Relaxed structures: P63mc CdSe(10-10) on P3221 CaIr2P2(10-10)

3 cells of CdSe(10-10) on 2 of CaIr2P2(10-10), with [0001] along [0001]; the film is strained by +1.5% and −0.1% in the plane and −0.7% along its normal. The learned potential PET-MAD placed the film on the substrate, for up to three pairs of terminations. DFT then relaxed up to 6 Å on each side of the interface, with the rest of the substrate held and the rest of the film rigid, and the same atoms of each slab alone.

The interface (24 Ca, 36 Cd, 48 Ir, 48 P and 36 Se atoms), relaxed in r2SCAN+rVV10:
192
Lattice="0 7.0403 0 -13.1791 0 0 0 0 57.6" pbc="T T F"
Ir -11.2 5.866 6.826
Ir -4.61 5.866 6.826
Ca -8.546 6.989 7.485
Ca -1.956 6.989 7.485
P -10.003 4.248 7.649
P -3.414 4.248 7.649
P -11.312 0.382 8.285
P -4.722 0.382 8.285
P -7.927 2.691 8.782
P -1.337 2.691 8.782
Ir -10.248 2.338 8.89
Ir -3.658 2.338 8.89
Ca -12.364 4.678 9.457
Ca -5.775 4.678 9.457
Ir -13.006 1.178 9.613
Ir -6.417 1.178 9.613
Ir -8.857 4.68 9.673
Ir -2.268 4.68 9.673
P -7.941 6.736 10.276
P -1.351 6.736 10.276
Ir -10.274 7.038 10.423
Ir -3.684 7.038 10.423
P -11.327 2.025 10.918
P -4.738 2.025 10.918
P -10.248 4.987 11.533
P -3.658 4.987 11.533
Ca -8.5 2.366 11.768
Ca -1.91 2.366 11.768
Ir -8.289 5.867 12.365
Ir -1.699 5.867 12.365
Ir -11.584 3.52 12.544
Ir -4.994 3.52 12.544
Ca -11.874 0 13.048
Ca -5.285 0 13.048
P -6.95 4.392 13.369
P -0.36 4.392 13.369
P -8.089 0.302 14.027
P -1.499 0.302 14.027
Ir -7.038 2.347 14.532
Ir -0.448 2.347 14.532
P -11.32 2.648 14.65
P -4.73 2.648 14.65
Ir -9.781 1.173 15.308
Ir -3.191 1.173 15.308
Ir -12.282 4.694 15.308
Ca -9.199 4.694 15.308
Ir -5.693 4.694 15.308
Ca -2.61 4.694 15.308
P -11.32 6.739 15.966
P -4.73 6.739 15.966
Ir -7.038 0 16.085
Ir -0.448 0 16.085
P -8.089 2.045 16.59
P -1.499 2.045 16.59
P -6.95 4.995 17.247
P -0.36 4.995 17.247
Ca -11.874 2.347 17.568
Ca -5.285 2.347 17.568
Ir -11.584 5.867 18.072
Ir -4.994 5.867 18.072
Ir -8.289 3.52 18.251
Ir -1.699 3.52 18.251
Ca -8.579 0 18.755
Ca -1.99 0 18.755
P -10.244 4.392 19.076
P -3.655 4.392 19.076
P -11.384 0.302 19.734
P -4.794 0.302 19.734
Ir -10.333 2.347 20.238
Ir -3.743 2.347 20.238
P -8.025 2.648 20.357
P -1.435 2.648 20.357
Ir -13.075 1.173 21.015
Ir -6.486 1.173 21.015
Ca -12.494 4.694 21.015
Ir -8.988 4.694 21.015
Ca -5.904 4.694 21.015
Ir -2.398 4.694 21.015
P -8.025 6.739 21.673
P -1.435 6.739 21.673
Ir -10.333 0 21.791
Ir -3.743 0 21.791
P -11.384 2.045 22.296
P -4.794 2.045 22.296
P -10.244 4.995 22.954
P -3.655 4.995 22.954
Ca -8.579 2.347 23.275
Ca -1.99 2.347 23.275
Ir -8.289 5.867 23.779
Ir -1.699 5.867 23.779
Ir -11.585 3.523 23.948
Ir -4.986 3.521 23.959
Ca -11.897 7.024 24.469
Ca -5.223 7.008 24.572
P -6.933 4.392 24.762
P -0.367 4.381 24.761
P -8.072 0.303 25.435
P -1.525 0.288 25.457
Ir -7.025 2.34 25.912
Ir -0.472 2.347 25.944
P -11.335 2.629 26.028
P -4.703 2.625 26.057
Ir -9.787 1.15 26.701
Ir -3.185 1.145 26.746
Ir -12.258 4.705 26.681
Ca -9.201 4.708 26.673
Ir -5.66 4.672 26.716
Ca -2.511 4.706 26.826
P -11.339 6.707 27.392
Ir -0.434 0.024 27.507
Ir -7.014 7.036 27.493
P -4.674 6.646 27.629
P -8.084 1.98 27.979
P -1.514 2.048 28.024
P -7.009 5.005 28.542
P -0.145 5.062 28.757
Ca -11.801 2.44 28.864
Ca -5.228 2.324 28.977
Ir -8.018 3.392 29.598
Ir -1.634 3.566 29.616
Cd -3.181 6.027 29.955
Cd -11.97 5.817 30.824
Se -3.063 1.727 30.889
Cd -7.214 6.165 30.871
Se -7.216 1.741 31.345
Se -11.722 1.352 31.417
Se -9.557 5.148 31.866
Se -1.132 5.099 32.008
Se -4.969 5.37 32.028
Cd -0.776 2.472 32.206
Cd -9.575 2.535 32.29
Cd -4.959 2.791 32.423
Cd -9.572 5.964 34.474
Cd -0.81 5.984 34.535
Cd -5.165 6.03 34.577
Se -9.564 1.585 34.735
Se -5.173 1.64 34.731
Se -0.806 1.604 34.679
Cd -11.772 2.535 35.811
Cd -7.379 2.535 35.811
Cd -2.986 2.535 35.811
Se -11.771 5.193 35.81
Se -7.378 5.193 35.81
Se -2.985 5.193 35.81
Se -11.772 1.673 38.318
Se -7.379 1.673 38.318
Se -2.986 1.673 38.318
Cd -11.771 6.056 38.317
Cd -7.378 6.056 38.317
Cd -2.985 6.056 38.317
Cd -9.576 2.535 39.533
Cd -5.183 2.535 39.533
Cd -0.79 2.535 39.533
Se -9.574 5.193 39.532
Se -5.181 5.193 39.532
Se -0.788 5.193 39.532
Se -9.575 1.673 42.04
Se -5.182 1.673 42.04
Se -0.789 1.673 42.04
Cd -9.575 6.056 42.039
Cd -5.182 6.056 42.039
Cd -0.789 6.056 42.039
Cd -11.772 2.535 43.255
Cd -7.379 2.535 43.255
Cd -2.986 2.535 43.255
Se -11.771 5.193 43.254
Se -7.378 5.193 43.254
Se -2.985 5.193 43.254
Se -11.772 1.673 45.762
Se -7.379 1.673 45.762
Se -2.986 1.673 45.762
Cd -11.771 6.056 45.761
Cd -7.378 6.056 45.761
Cd -2.985 6.056 45.761
Cd -9.575 2.572 46.924
Cd -5.181 2.572 46.924
Cd -0.788 2.572 46.924
Se -9.575 5.227 46.993
Se -5.182 5.227 46.993
Se -0.789 5.227 46.993
Se -9.574 1.734 49.453
Se -5.181 1.734 49.453
Se -0.788 1.734 49.453
Cd -9.575 6.05 49.55
Cd -5.182 6.05 49.55
Cd -0.789 6.05 49.55
Cd -11.768 3.03 50.049
Cd -7.375 3.03 50.049
Cd -2.982 3.03 50.049
Se -11.772 5.423 50.861
Se -7.379 5.423 50.861
Se -2.986 5.423 50.861

The strained slab of P63mc CdSe(10-10) alone (36 Cd and 36 Se atoms), relaxed in r2SCAN+rVV10:
72
Lattice="0 7.0403 0 -13.1791 0 0 0 0 33.6" pbc="T T F"
Se -11.751 1.913 6.727
Se -7.361 1.913 6.729
Se -2.967 1.913 6.729
Cd -11.754 6.564 7.541
Cd -7.362 6.564 7.541
Cd -2.968 6.564 7.542
Cd -9.556 2.545 8.035
Cd -5.164 2.543 8.034
Cd -0.769 2.542 8.034
Se -9.559 5.273 8.132
Se -5.166 5.27 8.132
Se -0.772 5.269 8.132
Se -9.56 1.721 10.593
Se -5.167 1.721 10.593
Se -0.774 1.72 10.593
Cd -9.557 6.107 10.661
Cd -5.164 6.106 10.66
Cd -0.771 6.106 10.661
Cd -11.757 2.546 11.823
Cd -7.364 2.546 11.823
Cd -2.97 2.546 11.823
Se -11.755 5.204 11.822
Se -7.362 5.204 11.822
Se -2.969 5.204 11.822
Se -11.756 1.684 14.33
Se -7.363 1.684 14.33
Se -2.97 1.684 14.33
Cd -11.756 6.067 14.329
Cd -7.363 6.067 14.329
Cd -2.97 6.067 14.329
Cd -9.56 2.546 15.545
Cd -5.167 2.546 15.545
Cd -0.774 2.546 15.545
Se -9.559 5.204 15.544
Se -5.166 5.204 15.544
Se -0.773 5.204 15.544
Se -9.56 1.684 18.052
Se -5.167 1.684 18.052
Se -0.774 1.684 18.052
Cd -9.559 6.067 18.051
Cd -5.166 6.067 18.051
Cd -0.773 6.067 18.051
Cd -11.757 2.546 19.267
Cd -7.364 2.546 19.267
Cd -2.97 2.546 19.267
Se -11.755 5.204 19.266
Se -7.362 5.204 19.266
Se -2.969 5.204 19.266
Se -11.756 1.684 21.773
Se -7.363 1.684 21.773
Se -2.97 1.684 21.773
Cd -11.756 6.067 21.772
Cd -7.363 6.067 21.772
Cd -2.97 6.067 21.772
Cd -9.559 2.583 22.936
Cd -5.166 2.583 22.936
Cd -0.773 2.583 22.936
Se -9.56 5.238 23.005
Se -5.167 5.238 23.005
Se -0.774 5.238 23.005
Se -9.558 1.745 25.464
Se -5.165 1.745 25.464
Se -0.772 1.745 25.464
Cd -9.559 6.061 25.561
Cd -5.166 6.061 25.561
Cd -0.773 6.061 25.561
Cd -11.753 3.041 26.061
Cd -7.36 3.041 26.061
Cd -2.966 3.041 26.061
Se -11.757 5.435 26.873
Se -7.364 5.435 26.873
Se -2.971 5.435 26.873
